Relaxed structures from a DFT study of interstitial C at the Si core of the basal 90° Shockley partial in SiC (P63mc)

They can include metastable forms and reference structures, such as a clean host or a free molecule. Learned potentials proposed many of the starting structures, and made any amorphous part.

The defect in the dipole's cell (C449Si448, charge -1, net moment 1 μB), relaxed in r2SCAN:
897
Lattice="19.5527 -20.1928 -1.5565 17.7566 20.1928 1.5522 0 0 12.3107" pbc="T T T"
Si 8.978 -2.387 -0.184
C 8.893 -5.503 -0.064
C 17.567 -17.971 -0.019
Si 19.359 -17.346 -0.012
C 19.448 -15.452 -0.013
Si 15.929 -14.804 -0.015
Si 21.237 -14.825 -0.012
C 15.966 -12.911 -0.014
C 21.281 -12.921 -0.013
Si 14.201 -12.283 -0.018
Si 19.509 -12.289 -0.013
Si 24.852 -12.308 -0.019
C 14.204 -10.406 -0.017
C 19.522 -10.396 -0.011
C 24.868 -10.398 -0.013
Si 12.43 -9.793 -0.021
Si 17.744 -9.768 -0.013
Si 23.088 -9.75 -0.01
Si 28.435 -9.764 -0.017
C 12.415 -7.918 -0.022
C 17.725 -7.874 -0.009
C 23.085 -7.839 -0.005
C 28.449 -7.84 -0.012
Si 8.886 -7.353 -0.039
Si 14.175 -7.285 -0.013
Si 19.496 -7.239 -0.006
Si 24.871 -7.188 -0.005
Si 30.246 -7.225 -0.01
C 14.135 -5.407 -0.007
C 19.444 -5.349 0
C 24.852 -5.277 0.001
C 30.284 -5.329 -0.007
Si 10.649 -4.888 -0.019
Si 5.412 -4.811 -0.022
Si 15.881 -4.749 -0.001
Si 21.212 -4.7 0.001
Si 32.096 -4.709 -0.007
Si 26.658 -4.603 0.009
C 10.656 -3.057 -0.007
C 5.495 -2.925 -0.018
C 15.78 -2.857 0.01
C 21.089 -2.807 0.008
C 32.196 -2.81 -0.007
C 26.638 -2.676 0.028
Si 13.994 -2.255 0.009
Si 3.794 -2.238 0.011
Si 19.271 -2.194 0.01
Si 30.407 -2.159 -0.027
Si 24.705 -2.08 0.01
C 13.787 -0.368 0.035
C 19.036 -0.311 0.023
C 36 -0.308 -0.003
C 24.224 -0.227 0.014
Si 17.234 0.31 0.026
C 4.058 -0.345 0.072
Si 5.933 0.244 0.123
Si 11.993 0.227 0.075
Si 27.08 0.575 0.461
Si 9.407 0.203 1.204
C 8.075 -3.027 1.363
C 8.966 2.094 1.415
C 20.228 -17.981 1.53
Si 22.035 -17.362 1.535
C 22.116 -15.466 1.528
C 16.801 -15.437 1.523
Si 23.916 -14.85 1.522
Si 18.578 -14.811 1.525
C 13.322 -12.886 1.522
C 18.621 -12.914 1.526
C 23.952 -12.939 1.522
Si 16.854 -12.285 1.523
Si 22.177 -12.294 1.525
C 11.55 -10.409 1.519
C 16.861 -10.4 1.525
C 22.193 -10.393 1.528
C 27.541 -10.413 1.523
Si 9.774 -9.805 1.515
Si 15.085 -9.779 1.523
Si 20.411 -9.76 1.529
Si 25.763 -9.753 1.526
C 9.767 -7.94 1.507
C 15.067 -7.895 1.525
C 20.398 -7.859 1.532
C 25.768 -7.833 1.532
Si 11.533 -7.326 1.523
Si 16.829 -7.257 1.53
Si 22.176 -7.218 1.534
Si 27.558 -7.192 1.531
C 6.26 -5.453 1.515
C 11.514 -5.464 1.529
C 16.779 -5.371 1.537
C 22.132 -5.323 1.539
C 27.572 -5.282 1.537
Si 8.033 -4.876 1.456
Si 13.247 -4.789 1.532
Si 18.535 -4.724 1.54
Si 23.912 -4.661 1.535
Si 29.399 -4.673 1.534
C 2.894 -2.87 1.541
C 13.172 -2.898 1.546
C 23.799 -2.765 1.535
C 29.475 -2.78 1.537
Si 6.376 -2.357 1.527
Si 11.4 -2.312 1.529
Si 21.956 -2.165 1.545
Si 33.125 -2.185 1.533
Si 27.677 -2.112 1.548
C 1.347 -0.318 1.549
C 33.344 -0.29 1.517
Si 35.148 0.33 1.531
Si 29.938 0.374 1.523
Si 25.031 0.572 1.494
C 30.073 2.272 1.537
Si 5.178 2.797 1.544
Si 10.751 2.755 1.518
Si 31.843 2.88 1.534
C 5.245 4.697 1.536
C 10.686 4.657 1.533
C 16.065 4.711 1.548
C 21.387 4.759 1.548
C 31.912 4.77 1.535
C 26.646 4.876 1.548
Si 7.053 5.308 1.51
Si 12.468 5.312 1.542
Si 17.835 5.355 1.548
Si 23.136 5.42 1.546
Si 28.416 5.456 1.531
C 7.076 7.228 1.527
C 12.443 7.221 1.543
C 17.797 7.251 1.545
C 23.112 7.297 1.541
C 28.422 7.323 1.532
Si 10.654 7.85 1.539
Si 16.012 7.867 1.545
Si 21.337 7.894 1.542
Si 26.647 7.918 1.531
C 10.66 9.765 1.543
C 16.008 9.761 1.545
C 21.327 9.771 1.541
C 26.644 9.78 1.529
Si 14.231 10.397 1.545
Si 19.557 10.398 1.543
Si 24.868 10.386 1.535
C 14.257 12.301 1.548
C 19.574 12.288 1.544
C 24.868 12.254 1.532
Si 16.043 12.926 1.547
Si 21.349 12.901 1.541
C 16.102 14.82 1.55
C 21.393 14.782 1.542
Si 17.896 15.449 1.55
C 18.419 -2.831 1.55
Si 16.617 -2.217 1.553
C 11.157 -0.423 1.596
C 16.392 -0.332 1.576
C 21.677 -0.285 1.562
C 28.185 -0.266 1.647
Si 3.151 0.302 1.567
Si 14.572 0.283 1.593
Si 19.888 0.331 1.56
C 3.35 2.194 1.55
C 14.379 2.176 1.557
C 19.713 2.224 1.553
C 24.867 2.43 1.553
Si 16.151 2.82 1.554
Si 21.455 2.873 1.551
Si 26.622 3.03 1.561
C 18.009 17.345 1.556
Si 16.257 17.989 1.554
C 6.747 -0.522 1.76
C 8.279 -0.527 2.474
Si 8.812 -2.358 2.907
Si 8.886 -7.339 3.042
C 8.882 -5.478 3.019
Si 10.623 -4.832 3.05
C 26.578 -2.702 3.03
Si 7.939 2.718 2.973
C 7.951 4.64 3.027
C 17.576 -17.967 3.062
Si 19.363 -17.343 3.067
C 19.449 -15.449 3.065
Si 15.946 -14.785 3.062
Si 21.237 -14.822 3.066
C 15.976 -12.898 3.064
C 21.281 -12.92 3.065
Si 14.207 -12.279 3.062
Si 19.509 -12.288 3.066
Si 24.854 -12.311 3.059
C 14.207 -10.405 3.062
C 19.522 -10.395 3.067
C 24.868 -10.399 3.065
Si 12.433 -9.796 3.059
Si 17.743 -9.768 3.066
Si 23.087 -9.753 3.068
Si 28.436 -9.764 3.064
C 12.421 -7.927 3.057
C 17.725 -7.874 3.069
C 23.081 -7.843 3.072
C 28.449 -7.84 3.072
Si 14.177 -7.286 3.063
Si 19.496 -7.239 3.072
Si 24.865 -7.195 3.071
Si 30.242 -7.214 3.077
C 14.138 -5.408 3.067
C 19.445 -5.349 3.078
C 24.839 -5.286 3.074
C 30.275 -5.3 3.088
Si 5.413 -4.816 3.064
Si 15.88 -4.748 3.076
Si 21.213 -4.7 3.08
Si 32.096 -4.704 3.076
Si 26.632 -4.627 3.056
C 5.5 -2.939 3.073
C 10.579 -2.937 3.059
C 15.774 -2.855 3.087
C 21.097 -2.807 3.089
C 32.191 -2.808 3.082
Si 3.788 -2.247 3.081
Si 13.984 -2.25 3.091
Si 19.278 -2.197 3.09
Si 24.683 -2.105 3.053
Si 30.414 -2.117 3.078
C 13.699 -0.368 3.147
C 3.973 -0.349 3.111
C 19.061 -0.312 3.103
C 36.012 -0.306 3.072
C 24.353 -0.224 3.065
C 30.765 -0.247 3.071
Si 5.766 0.241 3.147
Si 0.506 0.319 3.091
Si 17.254 0.311 3.104
Si 22.539 0.365 3.084
Si 32.536 0.353 3.075
C 6.066 2.131 3.068
C 11.66 2.118 3.09
C 17.068 2.203 3.092
C 32.704 2.248 3.07
C 22.336 2.256 3.094
C 27.501 2.404 3.084
Si 13.451 2.78 3.095
Si 18.822 2.843 3.091
Si 34.477 2.863 3.073
Si 24.046 2.954 3.103
Si 29.27 2.984 3.068
C 13.375 4.678 3.084
C 18.736 4.731 3.087
C 24.015 4.825 3.097
C 29.291 4.847 3.065
Si 9.756 5.277 3.067
Si 15.155 5.333 3.086
Si 20.496 5.377 3.086
Si 31.062 5.429 3.073
Si 25.767 5.47 3.08
C 9.757 7.204 3.077
C 15.121 7.235 3.084
C 20.46 7.267 3.082
C 25.761 7.332 3.075
Si 7.977 7.862 3.07
Si 13.333 7.855 3.084
Si 18.681 7.879 3.083
Si 23.987 7.915 3.079
Si 29.308 7.92 3.071
C 13.335 9.759 3.084
C 18.672 9.766 3.082
C 23.981 9.78 3.076
Si 11.557 10.409 3.085
Si 16.899 10.397 3.083
Si 22.21 10.396 3.079
C 11.578 12.325 3.091
C 16.923 12.294 3.085
C 22.218 12.275 3.079
Si 13.373 12.941 3.088
Si 18.702 12.918 3.084
Si 23.992 12.871 3.071
C 13.425 14.838 3.091
C 18.759 14.807 3.086
Si 20.543 15.428 3.084
Si 15.229 15.462 3.09
C 15.34 17.36 3.094
Si 18.915 17.978 3.095
Si 11.821 0.218 3.191
Si 27.811 0.58 3.242
Si 8.34 0.213 4.295
C 8.061 -3.006 4.497
C 8.793 2.08 4.505
C 20.225 -17.979 4.608
Si 22.032 -17.359 4.612
C 22.115 -15.464 4.604
C 16.803 -15.436 4.602
Si 18.579 -14.811 4.606
Si 23.915 -14.849 4.598
C 13.323 -12.884 4.6
C 18.622 -12.914 4.605
C 23.952 -12.938 4.598
Si 16.854 -12.284 4.605
Si 22.177 -12.294 4.604
C 11.55 -10.409 4.598
C 16.861 -10.399 4.606
C 22.192 -10.393 4.606
C 27.54 -10.412 4.6
Si 9.774 -9.806 4.593
Si 15.085 -9.778 4.603
Si 20.411 -9.759 4.607
Si 25.763 -9.752 4.604
C 9.768 -7.942 4.581
C 15.066 -7.893 4.604
C 20.399 -7.858 4.611
C 25.766 -7.83 4.61
Si 11.532 -7.324 4.588
Si 16.829 -7.258 4.609
Si 22.178 -7.217 4.612
Si 27.552 -7.181 4.608
C 6.261 -5.46 4.597
C 11.512 -5.459 4.583
C 16.778 -5.372 4.614
C 22.137 -5.319 4.617
C 27.546 -5.251 4.612
Si 8.024 -4.867 4.556
Si 13.253 -4.8 4.606
Si 18.535 -4.726 4.618
Si 23.918 -4.657 4.618
Si 29.35 -4.609 4.61
C 2.897 -2.865 4.622
C 13.186 -2.92 4.618
C 18.419 -2.834 4.625
C 23.829 -2.748 4.625
C 29.352 -2.631 4.608
Si 11.419 -2.366 4.629
Si 6.38 -2.298 4.609
Si 16.618 -2.219 4.626
Si 21.971 -2.167 4.628
Si 33.143 -2.182 4.609
Si 27.387 -2.079 4.604
C 1.359 -0.317 4.643
C 16.406 -0.333 4.635
C 21.739 -0.285 4.644
C 33.39 -0.291 4.6
C 26.859 -0.246 4.573
Si 14.597 0.284 4.648
Si 19.915 0.33 4.639
Si 35.17 0.332 4.612
Si 25.132 0.413 4.631
Si 29.93 0.559 4.593
C 3.364 2.189 4.635
C 14.395 2.178 4.629
C 19.718 2.222 4.632
C 24.948 2.307 4.622
C 30.141 2.412 4.601
Si 10.681 2.683 4.602
Si 5.198 2.783 4.629
Si 16.159 2.823 4.629
Si 21.459 2.867 4.632
Si 31.891 2.934 4.607
Si 26.648 3.014 4.609
C 10.652 4.616 4.613
C 5.252 4.687 4.616
C 16.068 4.712 4.624
C 21.387 4.756 4.626
C 31.939 4.809 4.611
C 26.65 4.866 4.611
Si 7.06 5.294 4.589
Si 12.45 5.292 4.62
Si 17.837 5.357 4.624
Si 23.133 5.426 4.626
Si 28.42 5.458 4.609
C 7.079 7.22 4.605
C 12.435 7.21 4.62
C 17.797 7.251 4.622
C 23.109 7.301 4.62
C 28.422 7.326 4.611
Si 10.652 7.85 4.617
Si 16.013 7.868 4.622
Si 21.335 7.896 4.621
Si 26.647 7.925 4.611
C 10.659 9.764 4.621
C 16.009 9.761 4.622
C 21.326 9.773 4.619
C 26.644 9.784 4.608
Si 14.232 10.398 4.622
Si 19.557 10.398 4.621
Si 24.868 10.391 4.612
C 14.259 12.302 4.625
C 19.574 12.288 4.622
C 24.869 12.261 4.61
Si 16.045 12.926 4.624
Si 21.348 12.901 4.619
C 16.105 14.819 4.626
C 21.392 14.781 4.621
Si 17.898 15.449 4.627
C 18.014 17.347 4.633
Si 16.263 17.991 4.631
C 6.595 -0.402 4.689
Si 3.178 0.298 4.668
C 11.026 -0.536 4.839
C 9.485 -0.555 5.515
Si 27.838 0.597 5.873
Si 8.977 -2.387 5.972
C 17.57 -17.97 6.145
Si 19.361 -17.345 6.149
C 19.449 -15.451 6.146
Si 15.931 -14.802 6.14
Si 21.237 -14.824 6.145
C 15.967 -12.91 6.141
C 21.281 -12.921 6.144
Si 14.202 -12.281 6.141
Si 19.509 -12.289 6.145
Si 24.852 -12.308 6.137
C 14.205 -10.405 6.142
C 19.522 -10.396 6.146
C 24.867 -10.397 6.143
Si 12.43 -9.793 6.138
Si 17.743 -9.768 6.146
Si 23.086 -9.752 6.146
Si 28.435 -9.761 6.14
C 12.415 -7.918 6.135
C 17.725 -7.874 6.148
C 28.447 -7.833 6.146
Si 8.886 -7.352 6.118
Si 14.175 -7.285 6.144
Si 30.242 -7.21 6.139
C 8.893 -5.503 6.092
C 14.135 -5.408 6.149
C 30.273 -5.296 6.135
Si 10.649 -4.888 6.137
Si 5.412 -4.811 6.134
Si 32.096 -4.702 6.143
C 10.656 -3.057 6.149
C 5.494 -2.925 6.137
C 32.192 -2.807 6.137
Si 30.417 -2.109 6.134
C 30.794 -0.242 6.101
Si 32.553 0.355 6.129
C 11.687 2.119 6.145
C 32.707 2.251 6.146
C 27.509 2.409 6.124
Si 7.95 2.722 6.092
Si 29.274 2.99 6.139
C 7.955 4.643 6.127
Si 9.757 5.28 6.147
Si 31.064 5.431 6.15
Si 25.772 5.464 6.149
C 25.763 7.327 6.15
Si 7.977 7.862 6.148
C 23.082 -7.842 6.15
Si 19.496 -7.239 6.15
Si 24.865 -7.193 6.151
C 19.445 -5.35 6.156
C 24.84 -5.284 6.158
Si 15.881 -4.75 6.154
Si 21.212 -4.701 6.157
Si 26.633 -4.62 6.167
C 15.779 -2.859 6.164
C 21.095 -2.808 6.162
C 26.58 -2.698 6.184
Si 13.993 -2.256 6.164
Si 3.793 -2.237 6.167
Si 19.275 -2.198 6.164
Si 24.695 -2.105 6.193
C 13.785 -0.369 6.189
C 4.056 -0.345 6.228
C 19.054 -0.314 6.17
C 36.008 -0.306 6.157
C 24.416 -0.222 6.235
Si 11.992 0.227 6.23
Si 0.495 0.321 6.171
Si 17.243 0.31 6.177
Si 22.573 0.365 6.196
C 6.096 2.14 6.185
C 17.064 2.203 6.17
C 22.35 2.252 6.167
Si 13.463 2.792 6.158
Si 18.821 2.842 6.168
Si 24.068 2.931 6.159
Si 34.48 2.864 6.155
C 13.379 4.685 6.159
C 18.735 4.731 6.164
C 24.024 4.808 6.152
C 29.294 4.851 6.152
Si 15.157 5.336 6.161
Si 20.494 5.377 6.162
C 9.757 7.206 6.154
C 15.123 7.237 6.16
C 20.459 7.266 6.159
Si 13.333 7.855 6.158
Si 18.681 7.879 6.161
Si 23.989 7.915 6.155
Si 29.308 7.919 6.152
C 13.336 9.758 6.159
C 18.672 9.766 6.16
C 23.982 9.78 6.152
Si 11.557 10.408 6.16
Si 16.9 10.397 6.161
Si 22.21 10.395 6.156
C 11.581 12.323 6.164
C 16.923 12.295 6.163
C 22.219 12.274 6.157
Si 13.375 12.941 6.164
Si 18.703 12.919 6.162
Si 23.993 12.868 6.151
C 13.43 14.837 6.166
C 18.76 14.808 6.165
Si 20.543 15.431 6.163
Si 15.234 15.46 6.166
C 15.349 17.356 6.169
Si 18.918 17.979 6.176
Si 5.932 0.244 6.279
C 28.21 -0.249 7.428
Si 9.407 0.203 7.359
C 8.075 -3.027 7.519
Si 8.033 -4.876 7.612
Si 27.681 -2.078 7.647
Si 29.962 0.377 7.633
C 8.966 2.094 7.57
C 20.227 -17.982 7.689
Si 22.034 -17.363 7.693
C 22.115 -15.467 7.685
C 16.792 -15.443 7.68
Si 23.916 -14.851 7.678
Si 18.572 -14.815 7.682
C 13.318 -12.898 7.677
C 18.618 -12.917 7.682
C 23.952 -12.939 7.678
Si 16.85 -12.29 7.682
Si 22.177 -12.294 7.682
C 11.55 -10.414 7.677
C 16.86 -10.404 7.683
C 22.193 -10.392 7.685
C 27.541 -10.411 7.678
Si 9.774 -9.808 7.672
Si 15.085 -9.781 7.681
Si 20.411 -9.76 7.685
Si 25.763 -9.75 7.682
C 9.768 -7.942 7.663
C 15.067 -7.896 7.681
C 20.398 -7.859 7.689
C 25.768 -7.828 7.688
Si 11.533 -7.327 7.679
Si 16.829 -7.258 7.687
Si 22.177 -7.218 7.69
Si 27.555 -7.181 7.69
C 6.26 -5.454 7.67
C 11.513 -5.465 7.685
C 16.779 -5.372 7.692
C 22.132 -5.323 7.696
C 27.566 -5.26 7.694
Si 13.247 -4.789 7.687
Si 18.535 -4.725 7.695
Si 23.91 -4.66 7.7
Si 29.397 -4.661 7.69
C 2.894 -2.87 7.697
C 13.171 -2.898 7.702
C 18.419 -2.832 7.702
C 23.797 -2.765 7.708
C 29.471 -2.768 7.684
Si 6.376 -2.357 7.682
Si 11.4 -2.312 7.684
Si 16.616 -2.218 7.706
Si 21.956 -2.168 7.706
Si 33.128 -2.184 7.685
C 1.347 -0.318 7.708
C 16.391 -0.332 7.723
C 21.696 -0.287 7.707
C 33.362 -0.289 7.689
Si 3.151 0.302 7.724
Si 14.571 0.283 7.745
Si 19.897 0.33 7.705
Si 35.157 0.329 7.698
C 3.35 2.194 7.707
C 14.379 2.175 7.71
C 19.718 2.223 7.704
C 30.076 2.279 7.669
C 24.909 2.38 7.71
Si 5.178 2.797 7.701
Si 10.751 2.755 7.673
Si 16.151 2.82 7.707
Si 21.462 2.87 7.705
Si 31.847 2.884 7.681
Si 26.642 3.017 7.669
C 5.245 4.697 7.692
C 10.685 4.657 7.689
C 16.064 4.711 7.702
C 21.388 4.757 7.699
C 31.915 4.773 7.687
C 26.653 4.867 7.678
Si 7.053 5.307 7.665
Si 12.467 5.313 7.698
Si 17.834 5.355 7.701
Si 23.14 5.415 7.695
Si 28.419 5.457 7.689
C 7.076 7.228 7.683
C 12.442 7.222 7.698
C 17.796 7.251 7.699
C 23.113 7.293 7.692
C 28.423 7.324 7.691
Si 10.653 7.85 7.694
Si 16.012 7.868 7.7
Si 21.338 7.892 7.696
Si 26.648 7.917 7.691
C 10.659 9.766 7.697
C 16.009 9.761 7.7
C 21.328 9.77 7.696
C 26.644 9.78 7.687
Si 14.231 10.397 7.7
Si 19.558 10.398 7.699
Si 24.868 10.387 7.691
C 14.258 12.301 7.702
C 19.575 12.288 7.7
C 24.869 12.254 7.688
Si 16.045 12.926 7.702
Si 21.349 12.901 7.697
C 16.105 14.818 7.705
C 21.394 14.782 7.698
Si 17.897 15.448 7.705
C 18.013 17.345 7.711
Si 16.262 17.99 7.709
C 11.156 -0.423 7.751
C 6.747 -0.522 7.915
Si 25.133 0.526 7.857
C 8.279 -0.527 8.629
Si 27.339 0.535 8.832
Si 8.812 -2.358 9.062
Si 7.939 2.718 9.129
C 17.56 -17.973 9.218
Si 19.354 -17.346 9.223
C 19.444 -15.453 9.221
Si 15.924 -14.806 9.218
Si 21.234 -14.824 9.221
C 15.965 -12.914 9.219
C 21.279 -12.921 9.22
Si 14.2 -12.289 9.218
Si 19.507 -12.29 9.221
Si 24.854 -12.31 9.214
C 14.206 -10.412 9.218
C 19.521 -10.397 9.223
C 24.869 -10.398 9.22
Si 12.432 -9.799 9.215
Si 17.743 -9.77 9.222
Si 23.089 -9.75 9.223
Si 28.435 -9.762 9.219
C 12.422 -7.929 9.213
C 17.725 -7.875 9.225
C 23.086 -7.838 9.228
C 28.449 -7.838 9.225
Si 8.886 -7.34 9.198
Si 14.177 -7.286 9.218
Si 19.496 -7.239 9.228
Si 24.872 -7.184 9.228
Si 30.246 -7.221 9.225
C 8.882 -5.479 9.174
C 14.138 -5.408 9.222
C 19.444 -5.349 9.234
C 24.852 -5.27 9.233
C 30.283 -5.322 9.229
Si 5.413 -4.817 9.22
Si 10.622 -4.832 9.205
Si 15.88 -4.748 9.231
Si 21.212 -4.701 9.236
Si 32.096 -4.708 9.226
Si 26.648 -4.578 9.226
C 5.5 -2.939 9.229
C 10.579 -2.937 9.214
C 15.775 -2.854 9.241
C 21.092 -2.808 9.243
C 32.196 -2.811 9.225
C 26.605 -2.616 9.19
Si 3.788 -2.247 9.237
Si 13.984 -2.249 9.246
Si 19.273 -2.195 9.242
Si 30.407 -2.151 9.241
Si 24.683 -2.089 9.241
C 19.046 -0.311 9.241
C 30.708 -0.261 9.209
C 36.009 -0.308 9.238
Si 17.248 0.311 9.25
Si 32.501 0.344 9.223
C 6.066 2.131 9.224
C 11.66 2.118 9.245
C 17.065 2.204 9.244
C 32.677 2.238 9.227
C 22.33 2.257 9.246
C 27.481 2.375 9.179
Si 13.451 2.78 9.249
Si 18.819 2.844 9.242
Si 29.236 2.937 9.209
Si 34.459 2.857 9.232
C 7.952 4.64 9.183
C 13.375 4.678 9.239
C 18.735 4.732 9.239
C 24.016 4.819 9.238
C 29.283 4.813 9.22
Si 9.756 5.277 9.222
Si 15.155 5.333 9.241
Si 20.495 5.378 9.237
Si 25.778 5.438 9.235
Si 31.05 5.411 9.227
C 9.757 7.204 9.232
C 15.121 7.235 9.239
C 20.459 7.267 9.235
C 25.766 7.31 9.231
Si 7.977 7.863 9.226
Si 13.333 7.856 9.239
Si 18.681 7.879 9.237
Si 23.992 7.906 9.232
Si 29.306 7.912 9.231
C 13.335 9.759 9.239
C 18.672 9.766 9.237
C 23.984 9.774 9.23
Si 11.556 10.411 9.235
Si 16.899 10.397 9.239
Si 22.212 10.393 9.234
C 11.578 12.328 9.236
C 16.923 12.294 9.24
C 22.22 12.273 9.234
Si 13.373 12.942 9.239
Si 18.702 12.918 9.24
Si 23.993 12.87 9.227
C 13.425 14.839 9.24
C 18.759 14.807 9.242
Si 20.543 15.428 9.24
Si 15.23 15.461 9.242
C 15.342 17.359 9.244
C 13.7 -0.368 9.301
C 3.974 -0.349 9.267
C 24.25 -0.239 9.287
Si 5.766 0.24 9.303
Si 11.822 0.218 9.346
Si 0.504 0.318 9.252
Si 22.491 0.362 9.263
Si 24.047 2.951 9.252
Si 18.915 17.978 9.251
C 28.072 -0.204 10.342
Si 8.341 0.213 10.451
Si 9.774 -9.809 10.746
C 9.769 -7.945 10.735
Si 11.532 -7.324 10.742
C 11.512 -5.459 10.738
Si 8.024 -4.868 10.711
C 8.061 -3.006 10.652
Si 27.537 -1.967 10.737
Si 29.804 0.414 10.704
C 8.794 2.08 10.66
Si 7.061 5.294 10.744
C 20.223 -17.981 10.761
Si 22.03 -17.36 10.766
C 22.114 -15.465 10.758
C 16.791 -15.445 10.757
Si 18.572 -14.816 10.759
Si 23.915 -14.849 10.752
C 13.317 -12.901 10.756
C 18.617 -12.918 10.76
C 23.951 -12.938 10.753
Si 16.849 -12.29 10.758
Si 22.177 -12.293 10.758
C 11.55 -10.415 10.751
C 16.859 -10.403 10.76
C 22.193 -10.392 10.761
C 27.54 -10.413 10.754
Si 15.084 -9.78 10.757
Si 20.412 -9.759 10.762
Si 25.764 -9.75 10.759
C 15.066 -7.894 10.759
C 20.4 -7.858 10.766
C 25.769 -7.828 10.765
Si 16.829 -7.257 10.763
Si 22.179 -7.215 10.768
Si 27.553 -7.175 10.762
C 6.261 -5.461 10.752
C 16.778 -5.371 10.769
C 22.138 -5.318 10.773
C 27.56 -5.249 10.766
Si 13.253 -4.8 10.761
Si 18.534 -4.724 10.773
Si 23.922 -4.654 10.777
Si 29.385 -4.647 10.77
C 2.896 -2.865 10.777
C 13.186 -2.919 10.774
C 18.417 -2.831 10.78
C 23.822 -2.758 10.784
C 29.435 -2.76 10.772
Si 11.42 -2.365 10.784
Si 6.38 -2.298 10.765
Si 16.617 -2.217 10.781
Si 21.958 -2.161 10.783
Si 33.131 -2.19 10.764
C 6.596 -0.402 10.844
C 1.361 -0.319 10.8
C 16.404 -0.331 10.789
C 21.647 -0.287 10.788
C 33.347 -0.296 10.76
Si 3.179 0.297 10.824
Si 14.596 0.285 10.802
Si 19.87 0.33 10.788
Si 35.145 0.328 10.77
Si 25.064 0.451 10.811
C 3.364 2.188 10.791
C 14.395 2.178 10.783
C 19.704 2.224 10.783
C 24.894 2.338 10.783
C 30.046 2.294 10.759
Si 10.682 2.683 10.757
Si 5.198 2.782 10.784
Si 16.158 2.823 10.783
Si 21.447 2.874 10.781
Si 26.645 2.918 10.772
Si 31.823 2.882 10.763
C 10.653 4.616 10.768
C 5.253 4.687 10.772
C 16.069 4.712 10.779
C 21.383 4.76 10.777
C 26.655 4.807 10.769
C 31.908 4.77 10.767
Si 12.451 5.292 10.775
Si 17.837 5.356 10.779
Si 23.131 5.427 10.772
Si 28.414 5.425 10.767
C 7.079 7.221 10.76
C 12.435 7.211 10.775
C 17.798 7.252 10.777
C 23.109 7.301 10.77
C 28.421 7.303 10.767
Si 10.652 7.851 10.771
Si 16.013 7.868 10.777
Si 21.336 7.895 10.774
Si 26.65 7.911 10.766
C 10.66 9.766 10.774
C 16.009 9.761 10.777
C 21.326 9.772 10.773
C 26.645 9.774 10.763
Si 14.232 10.398 10.777
Si 19.557 10.398 10.776
Si 24.87 10.386 10.767
C 14.257 12.303 10.778
C 19.574 12.288 10.778
C 24.87 12.257 10.765
Si 16.044 12.927 10.779
Si 21.348 12.899 10.775
C 16.103 14.82 10.781
C 21.392 14.78 10.777
Si 17.897 15.449 10.782
C 18.012 17.346 10.789
Si 16.26 17.99 10.786
C 11.028 -0.536 10.995
C 26.75 -0.142 11.148
C 9.485 -0.555 11.67
Si 7.951 2.722 12.248
C 30.666 -0.261 12.254
Si 0.491 0.32 12.324
Si 32.483 0.345 12.283
Si 22.476 0.364 12.321
C 6.097 2.14 12.34
C 11.687 2.119 12.301
C 17.06 2.203 12.327
C 32.673 2.237 12.299
C 22.319 2.26 12.319
Si 13.464 2.792 12.314
Si 18.817 2.843 12.324
Si 29.228 2.924 12.318
Si 34.458 2.855 12.306
Si 24.032 2.964 12.307
C 7.955 4.644 12.282
C 13.38 4.685 12.315
C 18.735 4.732 12.32
C 24.011 4.829 12.308
C 29.28 4.805 12.31
Si 9.757 5.281 12.302
Si 15.159 5.336 12.316
Si 20.495 5.378 12.318
Si 25.775 5.442 12.302
Si 31.047 5.408 12.307
C 9.758 7.207 12.309
C 15.124 7.236 12.316
C 20.459 7.267 12.315
C 25.765 7.313 12.302
Si 7.977 7.862 12.302
Si 13.334 7.854 12.313
Si 18.681 7.879 12.316
Si 23.991 7.907 12.309
Si 29.306 7.912 12.304
C 13.337 9.757 12.314
C 18.672 9.766 12.315
C 23.984 9.775 12.307
Si 11.558 10.406 12.314
Si 16.899 10.397 12.316
Si 22.211 10.393 12.312
C 11.582 12.317 12.318
C 16.922 12.295 12.318
C 22.219 12.273 12.312
Si 13.374 12.939 12.319
Si 18.702 12.919 12.317
Si 23.994 12.867 12.306
C 13.428 14.836 12.321
C 18.758 14.808 12.32
Si 20.543 15.431 12.318
Si 15.231 15.46 12.321
C 15.344 17.357 12.324
Si 18.916 17.979 12.331
C 27.473 2.369 12.369
